Relaxed point defects in W2Se7Ga3 (P-6)

Each is one defect in a periodic cell, named by the atoms that it adds and removes. Nearby atoms may have rearranged, and its site needn't be the most stable one. Unless it was free, the lattice is the bulk crystal's, which may come from another functional.

One Ga vacancy (Ga17Se42W12, charge -1), loosely relaxed in r2SCAN+rVV10:
71
Lattice="9.8391 5.6806 0 0 11.3613 0 0 0 15.1721" pbc="T T T"
W 0.008 0.01 0.007
W 1.643 2.84 0.004
W 4.914 2.858 0.005
W 0.014 5.694 0.009
W 3.286 5.692 0.009
W 6.573 5.693 0.014
W 1.634 8.538 0.011
W 4.922 8.528 0.014
W 8.202 8.536 0.013
W 3.289 11.371 0
W 6.561 11.37 0.01
W 8.203 14.201 0.008
Se 0.003 1.902 1.688
Se 3.284 1.898 1.682
Se 1.654 4.731 1.674
Se 4.931 4.751 1.683
Se 0.005 7.581 1.689
Se 3.272 7.586 1.681
Se 6.566 7.585 1.69
Se 1.653 10.434 1.677
Se 4.923 10.422 1.689
Se 8.211 10.435 1.682
Se 6.55 13.267 1.674
Se 8.214 16.093 1.68
Se 0.993 9.292 5.063
Se 4.325 3.716 5.25
Se 1.024 5.498 5.18
Se 7.609 5.684 5.195
Se 4.391 7.55 5.201
Se 7.619 9.406 5.245
Se 7.524 13.1 5.188
Se 1.227 1.539 5.903
Se 4.009 11.303 5.907
Ga 2.102 7.51 6.181
Ga 8.729 15.046 6.173
Ga 5.436 5.642 6.354
Ga 8.713 11.297 6.377
Ga 2.169 3.75 6.47
Ga 8.681 7.532 6.462
Ga 5.47 9.392 6.471
Ga 5.435 13.233 6.477
Ga 2.347 11.633 8.016
Ga 2.229 7.578 8.604
Ga 8.732 15.193 8.596
Ga 5.475 5.701 8.802
Ga 8.756 11.386 8.824
Ga 2.218 3.911 8.882
Ga 8.731 7.625 8.874
Ga 5.522 9.483 8.883
Ga 5.55 13.349 8.889
Se 1.253 9.741 9.324
Se 1.206 1.858 9.765
Se 4.29 11.441 9.778
Se 7.676 5.658 9.925
Se 4.342 7.586 9.927
Se 4.403 3.85 10.039
Se 1.095 5.824 9.973
Se 7.774 13.335 9.97
Se 7.687 9.517 10.068
Se 3.284 1.902 13.496
Se 1.653 4.734 13.508
Se 4.935 4.757 13.514
Se 0.006 7.584 13.502
Se 3.275 7.588 13.515
Se 6.565 7.585 13.509
Se 9.835 7.584 13.505
Se 1.645 10.427 13.497
Se 4.93 10.415 13.504
Se 8.212 10.434 13.518
Se 6.553 13.264 13.509
Se 8.21 16.094 13.513

One Ga vacancy (Ga17Se42W12, charge -3), relaxed in r2SCAN+rVV10:
71
Lattice="9.8391 5.6806 0 0 11.3613 0 0 0 15.1721" pbc="T T T"
W 0.002 0.002 -0.001
W 1.635 2.829 -0.001
W 4.909 2.848 -0.001
W 0.008 5.684 -0.001
W 3.279 5.68 -0.001
W 6.567 5.682 -0.001
W 1.629 8.529 -0.001
W 4.916 8.517 0
W 8.195 8.525 -0.002
W 3.288 11.361 0
W 6.554 11.359 0
W 8.198 14.191 -0.001
Se 3.279 1.892 1.682
Se 1.646 4.721 1.672
Se 4.926 4.744 1.673
Se 0.001 7.573 1.682
Se 3.267 7.576 1.672
Se 6.56 7.574 1.679
Se 9.829 7.574 1.678
Se 1.646 10.424 1.676
Se 4.923 10.406 1.679
Se 8.206 10.424 1.671
Se 6.546 13.255 1.671
Se 8.207 16.084 1.672
Se 4.387 3.796 5.249
Se 1.089 5.674 5.218
Se 1.081 9.45 5.222
Se 7.65 9.458 5.232
Se 7.662 13.243 5.214
Se 1.171 1.84 5.309
Se 7.671 5.686 5.255
Se 4.365 7.595 5.256
Se 4.305 11.401 5.309
Ga 2.155 3.755 6.359
Ga 5.477 5.701 6.368
Ga 2.122 7.619 6.359
Ga 8.845 7.596 6.356
Ga 5.439 9.557 6.362
Ga 8.747 11.353 6.355
Ga 5.473 13.207 6.361
Ga 8.814 15.119 6.356
Ga 2.17 11.301 7.604
Ga 2.159 3.756 8.794
Ga 5.476 5.702 8.793
Ga 2.121 7.615 8.803
Ga 8.84 7.593 8.794
Ga 5.439 9.554 8.8
Ga 8.747 11.355 8.806
Ga 5.476 13.209 8.797
Ga 8.81 15.119 8.801
Se 1.167 1.844 9.847
Se 4.388 3.795 9.913
Se 1.09 5.669 9.945
Se 7.67 5.687 9.906
Se 4.363 7.593 9.908
Se 1.078 9.446 9.939
Se 7.652 9.458 9.926
Se 4.312 11.402 9.854
Se 7.664 13.245 9.951
Se 1.646 4.721 13.498
Se 4.926 4.744 13.497
Se 0.001 7.574 13.488
Se 3.267 7.577 13.499
Se 6.559 7.575 13.492
Se 9.83 7.574 13.493
Se 1.646 10.423 13.495
Se 4.924 10.405 13.492
Se 8.205 10.424 13.498
Se 3.279 13.252 13.49
Se 6.546 13.255 13.5
Se 8.207 16.084 13.498

One Ga vacancy (Ga17Se42W12, charge -2, atomic moments summing to 0.7 μB), relaxed in r2SCAN+rVV10:
71
Lattice="9.8391 5.6806 0 0 11.3613 0 0 0 15.1721" pbc="T T T"
W 0.004 0.001 -0.001
W 1.638 2.83 -0.001
W 4.909 2.848 -0.001
W 0.01 5.686 -0.001
W 3.282 5.682 -0.001
W 6.568 5.684 -0.001
W 1.632 8.53 -0.001
W 4.918 8.519 -0.001
W 8.198 8.527 -0.001
W 3.285 11.361 -0.001
W 6.556 11.361 -0.001
W 8.198 14.193 -0.001
Se 1.649 4.723 1.669
Se 4.928 4.745 1.671
Se 0.002 7.575 1.68
Se 3.27 7.577 1.67
Se 6.562 7.576 1.676
Se 9.833 7.574 1.678
Se 1.645 10.422 1.678
Se 4.922 10.409 1.679
Se 8.208 10.425 1.668
Se 3.28 13.252 1.68
Se 6.546 13.256 1.669
Se 8.207 16.085 1.67
Se 4.377 3.795 5.221
Se 1.075 5.675 5.182
Se 7.66 5.682 5.226
Se 4.378 7.585 5.235
Se 7.662 9.469 5.192
Se 7.659 13.23 5.181
Se 1.192 1.762 5.503
Se 1.139 9.548 5.453
Se 4.23 11.382 5.495
Ga 2.169 3.796 6.366
Ga 5.476 5.69 6.362
Ga 2.158 7.564 6.365
Ga 8.768 7.594 6.364
Ga 5.488 9.501 6.37
Ga 8.747 11.355 6.353
Ga 5.485 13.249 6.366
Ga 8.752 15.113 6.362
Ga 2.198 11.362 7.596
Ga 2.172 3.801 8.793
Ga 5.476 5.689 8.8
Ga 2.16 7.561 8.793
Ga 8.765 7.593 8.789
Ga 5.488 9.498 8.794
Ga 8.746 11.358 8.81
Ga 5.485 13.254 8.794
Ga 8.745 15.114 8.792
Se 1.19 1.767 9.657
Se 1.136 9.547 9.701
Se 4.234 11.384 9.67
Se 4.377 3.796 9.945
Se 7.66 5.682 9.936
Se 4.378 7.583 9.929
Se 1.075 5.675 9.982
Se 7.664 9.468 9.969
Se 7.659 13.232 9.983
Se 1.648 4.723 13.501
Se 4.928 4.745 13.498
Se 0.002 7.576 13.49
Se 3.27 7.577 13.5
Se 6.562 7.576 13.493
Se 9.834 7.574 13.493
Se 1.645 10.421 13.493
Se 4.923 10.409 13.492
Se 8.208 10.425 13.501
Se 3.28 13.252 13.49
Se 6.547 13.256 13.502
Se 8.208 16.085 13.5

One W vacancy (Ga18Se42W11, charge -2), relaxed in r2SCAN+rVV10:
71
Lattice="9.8391 5.6806 0 0 11.3613 0 0 0 15.1721" pbc="T T T"
W 4.857 2.842 0.003
W 6.502 5.546 0.006
W 3.261 5.692 -0.001
W 6.55 11.364 0.009
W 9.824 11.41 0.008
W 1.652 2.846 0.08
W 8.287 8.648 0.056
Se 1.464 10.533 1.393
Se 8.169 4.748 1.595
Se 6.626 7.525 1.634
Se 0.008 7.661 1.638
Se 4.851 4.725 1.692
Se 1.63 4.782 1.687
Se 3.266 7.602 1.651
Se 4.921 10.384 1.666
Se 8.194 10.522 1.722
Se 3.263 13.211 1.705
Se 6.534 13.282 1.654
Se 9.82 7.754 1.84
Se 1.116 1.878 5.223
Se 4.377 3.776 5.237
Se 1.099 5.683 5.24
Se 7.659 5.679 5.194
Se 4.381 7.576 5.229
Se 1.11 9.469 5.207
Se 7.654 9.461 5.221
Se 4.376 11.358 5.237
Se 7.665 13.241 5.223
Ga 2.186 3.775 6.379
Ga 5.486 5.679 6.363
Ga 2.191 7.587 6.38
Ga 8.759 7.568 6.356
Ga 5.476 9.467 6.381
Ga 2.191 11.355 6.398
Ga 8.749 11.351 6.378
Ga 5.48 13.248 6.377
Ga 8.755 15.152 6.354
Ga 2.185 3.772 8.808
Ga 5.483 5.679 8.793
Ga 2.19 7.58 8.812
Ga 8.756 7.565 8.794
Ga 5.472 9.468 8.813
Ga 2.185 11.355 8.835
Ga 8.75 11.352 8.81
Ga 5.479 13.242 8.806
Ga 8.755 15.15 8.794
Se 4.383 3.779 9.936
Se 4.388 7.565 9.949
Se 7.666 13.251 9.949
Se 1.09 1.894 9.979
Se 1.101 5.674 9.951
Se 7.658 5.681 9.954
Se 1.087 9.453 9.973
Se 7.661 9.453 9.954
Se 4.381 11.359 9.967
Se 1.759 10.384 13.341
Se 3.217 1.884 13.513
Se 1.613 4.707 13.536
Se 4.861 4.712 13.479
Se 0.001 7.594 13.462
Se 3.316 7.553 13.472
Se 4.964 10.376 13.488
Se 8.206 10.462 13.498
Se 6.494 13.237 13.499
Se 8.115 16.017 13.467
Se 6.665 7.525 13.575
Se 9.819 7.46 13.75
W 1.672 8.554 15.098
W 3.299 11.333 15.133
W 8.178 14.173 15.117
W 4.939 8.498 15.163

One W vacancy (Ga18Se42W11, charge -4), relaxed in r2SCAN+rVV10:
71
Lattice="9.8391 5.6806 0 0 11.3613 0 0 0 15.1721" pbc="T T T"
W 4.882 2.847 0.001
W 1.686 2.866 0.021
W 3.251 5.708 0
W 1.629 8.526 0.003
W 4.93 8.504 0.002
W 8.3 8.637 0.003
W 3.289 11.366 0.013
W 6.522 11.364 0.004
W 9.828 11.385 0.004
Se 6.65 7.516 1.605
Se 8.218 16.07 1.59
Se 0.01 1.937 1.665
Se 4.873 4.735 1.682
Se 1.636 4.753 1.684
Se 0.006 7.592 1.679
Se 3.276 7.594 1.674
Se 4.918 10.38 1.681
Se 1.573 10.467 1.662
Se 8.186 10.481 1.695
Se 3.278 13.239 1.693
Se 6.525 13.256 1.677
Se 1.1 1.893 5.2
Se 4.378 3.772 5.237
Se 1.096 5.679 5.226
Se 7.66 5.69 5.17
Se 4.386 7.571 5.216
Se 1.106 9.479 5.16
Se 7.647 9.459 5.221
Se 4.366 11.361 5.216
Se 7.665 13.251 5.209
Ga 2.183 3.777 6.372
Ga 5.496 5.676 6.363
Ga 2.183 7.599 6.355
Ga 8.753 7.566 6.358
Ga 5.459 9.469 6.36
Ga 2.18 11.351 6.367
Ga 8.744 11.358 6.365
Ga 5.49 13.241 6.376
Ga 8.756 15.153 6.366
Ga 2.181 3.78 8.8
Ga 5.511 5.673 8.798
Ga 2.181 7.59 8.793
Ga 8.753 7.567 8.799
Ga 5.457 9.471 8.794
Ga 2.179 11.344 8.813
Ga 8.737 11.372 8.802
Ga 5.488 13.249 8.813
Ga 8.76 15.148 8.821
Se 4.373 3.789 9.935
Se 1.09 5.681 9.942
Se 4.386 7.567 9.933
Se 7.647 9.462 9.935
Se 1.094 1.896 9.971
Se 7.671 5.697 9.998
Se 1.116 9.458 10.009
Se 4.369 11.356 9.957
Se 7.659 13.252 9.986
Se 1.627 4.734 13.501
Se 4.857 4.728 13.482
Se 0.014 7.584 13.492
Se 3.273 7.597 13.5
Se 4.907 10.386 13.504
Se 1.559 10.474 13.542
Se 8.185 10.48 13.484
Se 3.262 13.236 13.503
Se 6.514 13.246 13.493
Se 8.168 16.032 13.5
Se 0.006 1.88 13.583
Se 6.648 7.525 13.56
W 6.526 5.534 15.158
W 8.185 14.127 15.161

One W vacancy (Ga18Se42W11, charge -6, atomic moments summing to 1.6 μB), relaxed in r2SCAN+rVV10:
71
Lattice="9.8391 5.6806 0 0 11.3613 0 0 0 15.1721" pbc="T T T"
W 0.005 5.692 0.024
W 3.267 5.727 0.031
W 6.563 5.687 0.035
W 4.982 8.503 0.006
W 8.219 8.516 0.029
W 6.601 11.303 0.03
W 8.154 14.19 0.023
W 9.768 16.94 -0.002
W 1.688 2.949 0.06
W 4.897 2.897 0.078
Se 1.732 10.493 1.492
Se 4.929 10.41 1.646
Se 0.047 1.843 1.651
Se 1.648 4.804 1.727
Se 4.914 4.801 1.722
Se 6.59 7.571 1.714
Se 3.261 7.656 1.653
Se 8.245 10.403 1.713
Se 6.516 13.219 1.691
Se 9.829 13.281 1.691
Se 8.173 16.06 1.722
Se 3.272 2.009 1.803
Se 0.94 9.8 4.72
Se 0.989 5.601 5.082
Se 1.079 1.979 5.239
Se 7.555 9.461 5.248
Se 4.392 11.402 5.23
Se 7.662 13.278 5.233
Se 4.33 3.859 5.29
Se 7.503 5.746 5.293
Se 4.189 7.656 5.281
Ga 2.106 11.339 6.23
Ga 8.879 15.215 6.245
Ga 8.745 11.347 6.338
Ga 2.127 3.906 6.412
Ga 8.714 7.587 6.353
Ga 1.683 7.764 6.355
Ga 5.369 9.454 6.415
Ga 5.462 13.313 6.369
Ga 5.292 5.828 6.473
Ga 2.551 7.067 8.646
Ga 2.224 11.205 8.683
Ga 9.013 15.064 8.681
Ga 2.167 3.789 8.847
Ga 8.802 7.529 8.776
Ga 8.833 11.323 8.772
Ga 5.498 13.28 8.789
Ga 5.498 5.749 8.891
Ga 5.492 9.406 8.856
Se 1.326 9.245 9.82
Se 1.158 1.757 9.884
Se 7.81 5.573 9.859
Se 7.706 9.44 9.911
Se 4.399 11.373 9.9
Se 7.729 13.255 9.852
Se 4.384 3.786 9.967
Se 1.009 5.534 10.108
Se 4.647 7.597 10.235
Se 1.536 10.379 13.429
Se 1.656 4.767 13.519
Se 4.905 4.751 13.542
Se 3.28 7.614 13.521
Se 6.61 7.554 13.51
Se 4.932 10.403 13.549
Se 8.237 10.399 13.515
Se 9.783 13.243 13.492
Se 8.135 16.053 13.496
Se 0.065 1.87 13.581
Se 6.479 13.228 13.565
Se 3.259 13.194 13.673
W 1.589 8.516 15.135

One W vacancy (Ga18Se42W11, charge -1, atomic moments summing to 0.9 μB), relaxed in r2SCAN+rVV10:
71
Lattice="9.8391 5.6806 0 0 11.3613 0 0 0 15.1721" pbc="T T T"
W 4.866 2.838 0.002
W 6.517 5.592 0.031
W 6.547 11.361 0.004
W 9.832 11.405 0.004
W 1.622 2.867 0.069
W 8.257 8.609 0.078
Se 1.47 10.541 1.398
Se 8.172 4.744 1.61
Se 0 7.672 1.611
Se 4.858 4.726 1.687
Se 1.63 4.791 1.69
Se 6.599 7.544 1.675
Se 3.26 7.607 1.653
Se 4.923 10.386 1.671
Se 8.196 10.515 1.712
Se 3.249 13.217 1.684
Se 6.528 13.274 1.658
Se 9.82 7.762 1.854
Se 1.116 1.88 5.234
Se 4.376 3.777 5.233
Se 1.099 5.68 5.24
Se 7.657 5.682 5.201
Se 4.383 7.572 5.226
Se 1.11 9.467 5.211
Se 7.656 9.459 5.22
Se 4.378 11.357 5.238
Se 7.664 13.24 5.224
Ga 2.19 3.777 6.383
Ga 5.483 5.678 6.364
Ga 2.194 7.583 6.376
Ga 8.757 7.568 6.361
Ga 5.478 9.464 6.378
Ga 8.75 11.349 6.378
Ga 2.192 11.355 6.396
Ga 5.478 13.25 6.375
Ga 8.754 15.152 6.352
Ga 2.184 3.771 8.812
Ga 5.482 5.676 8.794
Ga 2.191 7.582 8.807
Ga 8.756 7.565 8.797
Ga 5.471 9.469 8.809
Ga 2.186 11.354 8.832
Ga 8.75 11.352 8.809
Ga 5.478 13.244 8.805
Ga 8.75 15.15 8.789
Se 4.38 3.777 9.939
Se 1.101 5.679 9.948
Se 7.658 5.679 9.95
Se 4.388 7.566 9.943
Se 7.666 13.252 9.948
Se 1.091 1.889 9.978
Se 1.082 9.453 9.962
Se 7.658 9.454 9.951
Se 4.38 11.361 9.963
Se 1.781 10.369 13.32
Se 3.213 1.883 13.519
Se 1.622 4.721 13.524
Se 4.89 4.722 13.493
Se 3.326 7.55 13.465
Se 4.964 10.371 13.481
Se 8.209 10.432 13.513
Se 6.483 13.224 13.487
Se 9.833 13.277 13.461
Se 8.151 16.027 13.491
Se 6.653 7.531 13.569
Se 9.836 7.427 13.757
W 1.686 8.554 15.083
W 3.309 11.32 15.132
W 8.143 14.184 15.108
W 3.266 5.695 15.17
W 4.939 8.5 15.167

One W vacancy (Ga18Se42W11, charge -3, atomic moments summing to 0.8 μB), relaxed in r2SCAN+rVV10:
71
Lattice="9.8391 5.6806 0 0 11.3613 0 0 0 15.1721" pbc="T T T"
W 8.286 8.644 0.044
W 6.536 11.361 0.003
W 9.822 11.402 0.008
W 1.66 2.868 0.074
Se 1.491 10.52 1.458
Se 8.196 4.74 1.56
Se 6.629 7.521 1.621
Se 0.007 7.642 1.645
Se 4.864 4.733 1.681
Se 1.637 4.79 1.692
Se 3.267 7.606 1.652
Se 4.917 10.383 1.667
Se 8.187 10.512 1.713
Se 3.275 13.218 1.699
Se 6.527 13.271 1.659
Se 9.834 7.739 1.816
Se 1.117 1.879 5.211
Se 4.378 3.777 5.235
Se 1.1 5.681 5.235
Se 7.66 5.68 5.183
Se 4.382 7.574 5.231
Se 1.108 9.47 5.198
Se 7.652 9.459 5.217
Se 4.376 11.357 5.234
Se 7.668 13.241 5.219
Ga 2.184 3.773 6.378
Ga 5.491 5.677 6.366
Ga 2.187 7.588 6.379
Ga 8.763 7.567 6.354
Ga 5.475 9.467 6.382
Ga 8.751 11.347 6.374
Ga 2.19 11.353 6.395
Ga 5.484 13.248 6.375
Ga 8.752 15.152 6.36
Ga 2.185 3.77 8.809
Ga 5.49 5.676 8.798
Ga 2.187 7.583 8.814
Ga 8.755 7.564 8.794
Ga 5.468 9.468 8.817
Ga 2.184 11.348 8.837
Ga 8.748 11.355 8.808
Ga 5.482 13.244 8.808
Ga 8.758 15.148 8.803
Se 4.382 3.779 9.94
Se 1.088 1.893 9.983
Se 1.098 5.674 9.95
Se 7.662 5.681 9.97
Se 4.388 7.563 9.954
Se 1.094 9.452 9.995
Se 7.66 9.453 9.953
Se 4.379 11.361 9.972
Se 7.666 13.251 9.959
Se 1.706 10.404 13.379
Se 3.223 1.888 13.512
Se 1.615 4.718 13.524
Se 4.855 4.72 13.474
Se 0 7.587 13.468
Se 3.3 7.569 13.475
Se 4.941 10.382 13.488
Se 8.2 10.462 13.495
Se 6.493 13.235 13.487
Se 8.127 16.017 13.46
Se 6.66 7.531 13.563
Se 9.833 7.458 13.751
W 1.653 8.537 15.114
W 3.301 11.351 15.147
W 8.168 14.155 15.125
W 4.865 2.847 15.17
W 6.51 5.548 15.158
W 3.26 5.705 15.168
W 4.934 8.503 15.16

One W vacancy (Ga18Se42W11, charge -5, atomic moments summing to 0.8 μB), relaxed in r2SCAN+rVV10:
71
Lattice="9.8391 5.6806 0 0 11.3613 0 0 0 15.1721" pbc="T T T"
W 3.259 5.729 0.035
W 6.561 5.702 0.033
W 4.963 8.514 0.002
W 8.214 8.515 0.029
W 6.579 11.333 0.036
W 9.833 11.368 0.026
W 8.148 14.195 0.02
W 4.922 2.878 0.107
W 1.726 2.955 0.069
Se 1.747 10.512 1.425
Se 0.067 1.832 1.638
Se 1.638 4.815 1.732
Se 4.919 4.812 1.722
Se 6.583 7.583 1.709
Se 3.26 7.66 1.655
Se 4.913 10.417 1.658
Se 8.229 10.403 1.707
Se 6.541 13.225 1.717
Se 9.835 13.288 1.676
Se 8.167 16.068 1.715
Se 3.285 2.058 1.853
Se 0.953 9.766 4.768
Se 0.994 5.599 5.082
Se 1.073 1.974 5.235
Se 7.557 9.463 5.246
Se 4.389 11.402 5.228
Se 7.666 13.276 5.232
Se 4.333 3.862 5.293
Se 7.504 5.748 5.282
Se 4.186 7.654 5.281
Ga 2.112 11.349 6.231
Ga 8.857 15.218 6.248
Ga 8.75 11.345 6.339
Ga 2.126 3.899 6.406
Ga 8.711 7.589 6.352
Ga 1.692 7.739 6.378
Ga 5.37 9.451 6.41
Ga 5.463 13.313 6.361
Ga 5.295 5.829 6.47
Ga 2.559 7.069 8.666
Ga 2.224 11.208 8.681
Ga 9.01 15.071 8.682
Ga 2.168 3.791 8.839
Ga 8.8 7.535 8.776
Ga 8.841 11.323 8.771
Ga 5.501 13.284 8.778
Ga 5.503 5.747 8.89
Ga 5.497 9.404 8.851
Se 1.325 9.249 9.813
Se 7.733 13.258 9.839
Se 1.16 1.76 9.874
Se 7.811 5.577 9.861
Se 7.707 9.446 9.912
Se 4.399 11.376 9.883
Se 4.385 3.785 9.956
Se 1.015 5.531 10.111
Se 4.657 7.596 10.237
Se 1.488 10.338 13.372
Se 8.119 4.694 13.49
Se 1.647 4.769 13.526
Se 3.289 7.598 13.505
Se 6.603 7.564 13.51
Se 4.918 10.407 13.538
Se 8.217 10.402 13.526
Se 9.773 13.232 13.492
Se 0.085 1.861 13.59
Se 4.901 4.738 13.558
Se 6.481 13.232 13.557
Se 3.257 13.15 13.756
W 1.604 8.509 15.11
W 9.774 16.907 15.162

One W vacancy (Ga18Se42W11, charge -7, atomic moments summing to 0.8 μB), relaxed in r2SCAN+rVV10:
71
Lattice="9.8391 5.6806 0 0 11.3613 0 0 0 15.1721" pbc="T T T"
W 1.705 2.932 0.048
W 3.283 5.717 0.034
W 6.562 5.697 0.035
W 5.008 8.495 0.026
W 8.229 8.506 0.034
W 9.833 11.382 0.026
W 8.183 14.176 0.026
W 4.922 2.907 0.068
W 6.601 11.338 0.054
Se 1.768 10.456 1.484
Se 0.068 1.841 1.651
Se 1.65 4.789 1.718
Se 4.927 4.796 1.732
Se 3.269 7.647 1.65
Se 6.611 7.567 1.727
Se 4.975 10.377 1.736
Se 8.243 10.399 1.712
Se 6.531 13.237 1.7
Se 9.82 13.262 1.727
Se 8.19 16.062 1.713
Se 3.297 1.967 1.753
Se 0.914 9.816 4.553
Se 0.984 5.645 5.101
Se 1.062 2.007 5.227
Se 7.548 9.481 5.248
Se 4.348 11.406 5.241
Se 4.322 3.861 5.296
Se 7.5 5.749 5.289
Se 4.213 7.661 5.272
Se 7.641 13.288 5.26
Ga 2.015 11.31 6.205
Ga 8.941 15.233 6.211
Ga 8.705 7.594 6.349
Ga 1.701 7.849 6.308
Ga 8.732 11.359 6.348
Ga 2.116 3.926 6.416
Ga 5.361 9.477 6.414
Ga 5.433 13.304 6.392
Ga 5.299 5.829 6.468
Ga 2.523 7.066 8.613
Ga 2.241 11.183 8.667
Ga 9.01 15.051 8.653
Ga 8.806 7.512 8.769
Ga 8.808 11.312 8.787
Ga 5.488 13.267 8.815
Ga 2.159 3.788 8.851
Ga 5.494 5.742 8.886
Ga 5.489 9.422 8.86
Se 7.802 5.56 9.844
Se 1.305 9.238 9.816
Se 1.16 1.748 9.876
Se 7.704 9.42 9.92
Se 7.713 13.245 9.865
Se 4.375 3.792 9.976
Se 4.421 11.367 9.951
Se 0.995 5.529 10.114
Se 4.616 7.594 10.205
Se 1.655 4.772 13.527
Se 4.916 4.761 13.529
Se 6.616 7.562 13.51
Se 1.561 10.365 13.453
Se 8.215 10.403 13.534
Se 9.784 13.233 13.469
Se 8.148 16.055 13.505
Se 0.073 1.87 13.569
Se 3.287 7.624 13.554
Se 4.878 10.419 13.609
Se 6.503 13.23 13.565
Se 3.284 13.207 13.651
W 1.546 8.482 15.155
W 9.787 16.948 15.167

One W vacancy (Ga18Se42W11, charge +1, atomic moments summing to 2.2 μB), loosely relaxed in r2SCAN+rVV10:
71
Lattice="9.8391 5.6806 0 0 11.3613 0 0 0 15.1721" pbc="T T T"
W 4.893 2.831 0.004
W 1.669 2.869 0.012
W 6.502 5.609 0.014
W 0.004 5.698 0.005
W 3.275 5.682 0.003
W 4.931 8.496 0
W 8.229 8.608 0.014
W 6.558 11.346 0.007
Se 1.535 10.481 1.509
Se 9.836 7.585 1.632
Se 8.185 16.075 1.604
Se 4.88 4.715 1.696
Se 1.637 4.75 1.689
Se 6.604 7.543 1.66
Se 0.002 7.611 1.666
Se 3.29 7.573 1.689
Se 4.931 10.374 1.689
Se 8.208 10.463 1.705
Se 3.263 13.229 1.683
Se 6.515 13.238 1.689
Se 1.096 1.902 5.212
Se 4.362 3.788 5.233
Se 1.087 5.695 5.23
Se 7.656 5.69 5.206
Se 4.383 7.576 5.229
Se 1.097 9.474 5.209
Se 7.649 9.466 5.226
Se 4.372 11.375 5.225
Se 7.661 13.254 5.222
Ga 2.172 3.793 6.373
Ga 5.48 5.68 6.366
Ga 2.188 7.589 6.366
Ga 8.752 7.576 6.368
Ga 5.465 9.479 6.37
Ga 2.183 11.37 6.367
Ga 8.743 11.361 6.375
Ga 5.474 13.263 6.369
Ga 8.749 15.158 6.358
Ga 2.176 3.794 8.809
Ga 5.477 5.684 8.8
Ga 2.188 7.59 8.8
Ga 8.747 7.57 8.808
Ga 5.461 9.477 8.802
Ga 2.177 11.366 8.807
Ga 8.744 11.366 8.808
Ga 5.474 13.26 8.801
Ga 8.751 15.157 8.798
Se 4.371 3.788 9.94
Se 4.379 7.575 9.942
Se 7.648 9.466 9.945
Se 4.369 11.374 9.945
Se 7.66 13.262 9.949
Se 1.093 1.9 9.961
Se 1.092 5.697 9.95
Se 7.652 5.678 9.961
Se 1.09 9.467 9.957
Se 1.635 4.738 13.496
Se 4.895 4.715 13.486
Se 6.616 7.537 13.531
Se 0.004 7.597 13.504
Se 3.302 7.564 13.477
Se 1.665 10.416 13.495
Se 4.946 10.37 13.481
Se 8.213 10.448 13.486
Se 3.263 13.237 13.498
Se 6.512 13.229 13.49
Se 0.005 1.837 13.629
Se 8.214 16.061 13.591
W 1.692 8.52 15.164
W 3.324 11.334 15.163
W 8.146 14.141 15.168

One Se vacancy (Ga18Se41W12, charge -2), loosely relaxed in r2SCAN+rVV10:
71
Lattice="9.8391 5.6806 0 0 11.3613 0 0 0 15.1721" pbc="T T T"
W 1.632 2.836 0.024
W 4.908 2.852 0.023
W 0.003 5.688 0.027
W 3.276 5.684 0.027
W 6.56 5.686 0.024
W 9.834 5.685 0.021
W 1.627 8.532 0.025
W 4.912 8.519 0.038
W 8.186 8.534 0.026
W 3.283 11.368 0.023
W 6.554 11.368 0.032
W 8.192 14.196 0.024
Se 3.276 1.897 1.703
Se 1.641 4.725 1.697
Se 4.922 4.746 1.699
Se 3.261 7.577 1.703
Se 6.557 7.576 1.708
Se 9.822 7.578 1.693
Se 1.64 10.43 1.693
Se 4.916 10.417 1.714
Se 8.202 10.43 1.7
Se 6.543 13.264 1.699
Se 9.835 13.261 1.707
Se 8.201 16.088 1.693
Se 1.053 1.983 5.225
Se 7.674 5.704 5.211
Se 1.187 5.807 5.197
Se 7.777 9.454 5.227
Se 7.602 13.216 5.235
Se 4.407 3.664 5.252
Se 4.477 7.76 5.274
Se 1.236 9.627 5.281
Ga 2.228 3.855 6.299
Ga 5.446 5.667 6.28
Ga 5.598 9.89 6.319
Ga 8.818 11.413 6.298
Ga 2.492 11.675 6.34
Ga 4.952 12.365 6.272
Ga 8.773 15.121 6.28
Ga 8.766 7.578 6.403
Ga 2.285 7.701 6.36
Ga 5.358 13.046 8.62
Ga 2.173 3.786 8.74
Ga 5.455 5.644 8.719
Ga 8.769 11.333 8.738
Ga 8.732 15.114 8.719
Ga 2.211 7.588 8.794
Ga 8.757 7.562 8.826
Ga 5.466 9.455 8.766
Ga 2.159 11.341 8.776
Se 4.396 3.692 9.808
Se 7.586 13.214 9.806
Se 7.635 5.641 9.908
Se 1.107 5.689 9.921
Se 4.398 7.505 9.945
Se 1.096 1.92 9.97
Se 1.031 9.424 9.951
Se 7.685 9.461 9.957
Se 4.309 11.272 10.058
Se 3.276 1.897 13.516
Se 1.641 4.729 13.525
Se 4.919 4.747 13.52
Se 3.268 7.581 13.53
Se 6.551 7.581 13.523
Se 9.821 7.581 13.524
Se 1.643 10.426 13.521
Se 4.924 10.406 13.535
Se 8.2 10.431 13.528
Se 6.545 13.258 13.523
Se 9.835 13.257 13.518
Se 8.198 16.088 13.523
